Relaxed point defects in NiFeSb6 (Pn-3)

Each is one defect in a periodic cell, named by the atoms that it adds and removes. Nearby atoms may have rearranged, and its site needn't be the most stable one. Unless it was free, the lattice is the bulk crystal's, which may come from another functional.

One Ni vacancy (Fe8Ni7Sb48), relaxed in r2SCAN:
63
Lattice="9.0965 9.0965 0 9.0965 0 9.0965 -18.1931 -18.1931 -18.1931" pbc="T T T"
Sb -12.218 -13.67 -16.696
Ni -11.371 -11.371 -15.919
Sb -13.633 -16.713 -15.111
Sb -7.63 -9.108 -15.125
Sb -10.603 -15.083 -13.68
Sb -10.599 -12.205 -13.616
Sb -4.574 -7.6 -12.218
Sb -7.657 -9.074 -12.127
Ni -11.371 -15.919 -11.371
Fe -11.371 -11.371 -11.371
Ni -6.822 -11.371 -11.371
Fe -6.817 -6.829 -11.381
Sb -3.109 -4.519 -10.599
Sb -9.071 -15.142 -10.523
Sb -9.128 -12.14 -10.536
Sb -6.046 -10.553 -9.06
Sb -3.046 -10.536 -9.126
Sb -6.047 -7.659 -9.127
Sb -3.042 -7.658 -9.062
Sb 0.023 -3.031 -7.657
Sb -6.015 -13.633 -7.616
Sb -0.011 -6.029 -7.63
Sb -3.091 -4.585 -7.598
Ni -6.822 -6.822 -6.822
Fe -2.264 -6.828 -6.816
Ni -2.274 -2.274 -6.822
Fe 2.268 -2.284 -6.817
Sb -4.583 -10.603 -5.986
Sb -1.427 -9.071 -6.045
Sb -4.518 -7.598 -5.985
Sb 1.437 -0.03 -6.047
Sb -1.518 -5.988 -4.571
Sb 1.497 -3.121 -4.574
Sb 1.481 -6.015 -4.537
Sb -1.505 -3.109 -4.517
Sb 4.578 -1.502 -3.109
Sb 4.512 1.498 -3.091
Sb -1.44 -9.128 -3.044
Sb 1.438 0.035 -3.042
Ni -2.274 -6.822 -2.274
Fe -2.273 -2.273 -2.273
Ni 2.274 -2.274 -2.274
Sb 0.037 -6.046 -1.457
Sb 3.11 -4.583 -1.507
Sb 5.988 4.579 -1.505
Sb -0.029 -3.046 -1.44
Sb 3.051 -1.427 0.025
Sb 6.053 -1.44 -0.031
Sb 6.066 1.44 0.023
Sb 3.068 1.466 -0.011
Sb 9.066 3.049 1.437
Sb 9.131 6.055 1.438
Sb 3.111 -4.518 1.499
Fe 2.28 -2.264 2.269
Fe 6.812 2.28 2.268
Sb 4.526 -1.518 3.109
Sb 7.64 0.037 3.05
Sb 10.595 6.005 4.512
Sb 10.595 3.111 4.579
Sb 13.676 7.592 5.988
Sb 7.657 -0.029 6.05
Fe 11.365 2.28 6.832
Sb 12.205 4.526 7.579
